Relaxed structures: Im-3m W(100) on Fm-3m CaS(100)

8 cells of W(100) on 5 of CaS(100), with [011] along [01-3]; the film is strained by +0.6% and +0.6% in the plane and −0.3% along its normal. The learned potential PET-MAD placed the film on the substrate, for up to three pairs of terminations. DFT then relaxed up to 6 Å on each side of the interface, with the rest of the substrate held and the rest of the film rigid, and the same atoms of each slab alone.

The interface (Ca35S35W64), relaxed in r2SCAN+rVV10:
134
Lattice="4.0193 8.0386 0 -8.0386 4.0193 0 0 0 44.8" pbc="T T F"
S -2.006 2.008 7.255
Ca -4.016 4.017 7.336
Ca 0.003 4.017 7.336
S -6.026 6.027 7.255
S -2.006 6.027 7.255
S 2.013 6.027 7.255
Ca -4.016 8.036 7.336
Ca 0.003 8.036 7.336
S -2.006 10.046 7.255
Ca -4.016 12.055 7.336
S 0 -0.001 10.13
Ca -2.007 2.009 10.095
S -4.019 4.019 10.13
S 0 4.019 10.13
Ca -6.027 6.028 10.095
Ca -2.007 6.028 10.095
Ca 2.012 6.028 10.095
S -4.019 8.038 10.13
S 0 8.038 10.13
Ca -2.007 10.047 10.095
Ca 0 0 12.953
S -2.01 2.01 12.953
Ca -4.019 4.019 12.953
Ca 0 4.019 12.953
S -6.029 6.029 12.953
S -2.01 6.029 12.953
S 2.01 6.029 12.953
Ca -4.019 8.039 12.953
Ca 0 8.039 12.953
S -2.01 10.048 12.953
S 0 0 15.794
Ca -2.01 2.01 15.794
S -4.019 4.019 15.794
S 0 4.019 15.794
Ca -6.029 6.029 15.794
Ca -2.01 6.029 15.794
Ca 2.01 6.029 15.794
S -4.019 8.039 15.794
S 0 8.039 15.794
Ca -2.01 10.048 15.794
Ca 0 0 18.637
S -2.01 2.01 18.637
Ca -4.019 4.019 18.637
Ca 0 4.019 18.637
S -6.029 6.029 18.637
S -2.01 6.029 18.637
S 2.01 6.029 18.637
Ca -4.019 8.039 18.637
Ca 0 8.039 18.637
S -2.01 10.048 18.637
Ca -2.01 2.01 21.425
S -4.013 4.041 21.449
S 0.02 4.013 21.448
S -0.022 8.046 21.449
S -4.027 12.037 21.449
Ca -6.036 6.01 21.492
Ca -1.991 6.023 21.492
Ca 1.99 6.036 21.492
S -4.02 8.039 21.508
Ca -2.004 10.067 21.492
Ca -0.114 0.063 24.238
S -2.011 2.011 24.188
Ca -0.064 3.908 24.237
Ca -3.91 3.957 24.238
Ca 0.061 8.151 24.239
Ca -4.02 8.039 24.261
S -6.075 5.898 24.43
S -1.879 5.986 24.431
S 1.877 6.073 24.43
S -1.968 10.18 24.43
W -6.032 4.019 26.581
W -0.006 6.029 26.581
W -2.013 2.01 26.734
W 1.276 2.726 26.759
W -2.732 5.305 26.758
W 2.721 6.759 26.759
W -1.287 9.332 26.759
W -4.024 8.036 27.061
W -0.045 0.964 28.148
W -3.983 3.056 28.147
W -0.969 3.979 28.147
W 0.959 8.079 28.147
W 1.954 4.968 28.304
W -4.973 5.978 28.305
W -1.963 7.092 28.305
W -3.077 10.1 28.304
W -2.014 2.01 29.842
W 0.985 2.965 29.849
W -6.034 4.02 29.841
W -2.969 5.01 29.849
W -0.005 6.029 29.841
W 2.959 7.049 29.849
W -0.995 9.095 29.849
W -4.024 8.039 29.944
W -0.01 0.997 31.383
W -4.019 3.024 31.383
W -1.001 4.015 31.383
W 1.994 5.02 31.41
W -5.024 6.019 31.41
W -2.004 7.039 31.41
W 0.992 8.044 31.383
W -3.024 10.059 31.41
W -2.015 2.01 33.002
W 1 3.015 33.002
W -6.034 4.02 33.002
W -3.019 5.025 33.002
W -0.005 6.03 33.002
W 3.009 7.034 33.002
W -4.024 8.039 33.002
W -1.01 9.044 33.002
W -0.004 1.006 34.536
W -4.024 3.016 34.536
W -1.009 4.02 34.536
W 2.005 5.025 34.536
W -5.029 6.03 34.536
W -2.014 7.035 34.536
W 1.001 8.04 34.536
W -3.019 10.049 34.536
W -2.011 2.012 36.185
W 1.003 3.017 36.185
W -6.031 4.021 36.185
W -3.016 5.026 36.185
W -0.002 6.031 36.185
W 3.013 7.036 36.185
W -4.021 8.041 36.185
W -1.007 9.046 36.185
W 0.001 1.004 37.563
W -4.018 3.014 37.563
W -1.003 4.019 37.563
W 2.011 5.024 37.563
W -5.023 6.029 37.563
W -2.008 7.033 37.563
W 1.006 8.038 37.563
W -3.013 10.048 37.563

The strained slab of Im-3m W(100) alone (W64), relaxed in r2SCAN+rVV10:
64
Lattice="4.0193 8.0386 0 -8.0386 4.0193 0 0 0 24" pbc="T T F"
W -2.284 2.146 6.592
W 1.26 2.884 6.591
W -6.304 4.155 6.592
W -2.759 4.894 6.591
W -0.275 6.165 6.592
W 3.27 6.903 6.591
W -4.294 8.175 6.592
W -0.75 8.913 6.591
W -0.049 1.027 8.081
W -4.068 3.037 8.081
W -0.975 4.002 8.08
W 1.961 5.046 8.081
W -4.995 6.011 8.08
W -2.058 7.056 8.081
W 1.034 8.021 8.08
W -2.985 10.031 8.08
W -2.034 2.019 9.671
W 1.01 3.01 9.671
W -6.053 4.029 9.671
W -3.01 5.019 9.671
W -0.024 6.039 9.671
W 3.019 7.029 9.671
W -4.043 8.048 9.671
W -1 9.039 9.671
W -0.011 1.008 11.222
W -4.03 3.018 11.223
W -1.012 4.021 11.222
W 1.998 5.028 11.222
W -5.032 6.031 11.222
W -2.021 7.037 11.222
W 0.997 8.04 11.222
W -3.022 10.05 11.222
W -2.019 2.012 12.821
W 0.996 3.017 12.821
W -6.038 4.022 12.821
W -3.024 5.027 12.821
W -0.009 6.032 12.821
W 3.005 7.036 12.821
W -4.029 8.041 12.821
W -1.014 9.046 12.821
W -0.009 1.008 14.355
W -4.028 3.018 14.355
W -1.014 4.022 14.355
W 2.001 5.027 14.355
W -5.033 6.032 14.355
W -2.018 7.037 14.355
W 0.996 8.042 14.355
W -3.023 10.051 14.355
W -2.016 2.014 16.004
W 0.999 3.019 16.004
W -6.035 4.024 16.004
W -3.021 5.028 16.004
W -0.006 6.033 16.004
W 3.008 7.038 16.004
W -4.026 8.043 16.004
W -1.011 9.048 16.004
W -0.003 1.006 17.383
W -4.022 3.016 17.383
W -1.008 4.021 17.383
W 2.007 5.026 17.383
W -5.027 6.03 17.383
W -2.013 7.035 17.383
W 1.002 8.04 17.383
W -3.017 10.05 17.383
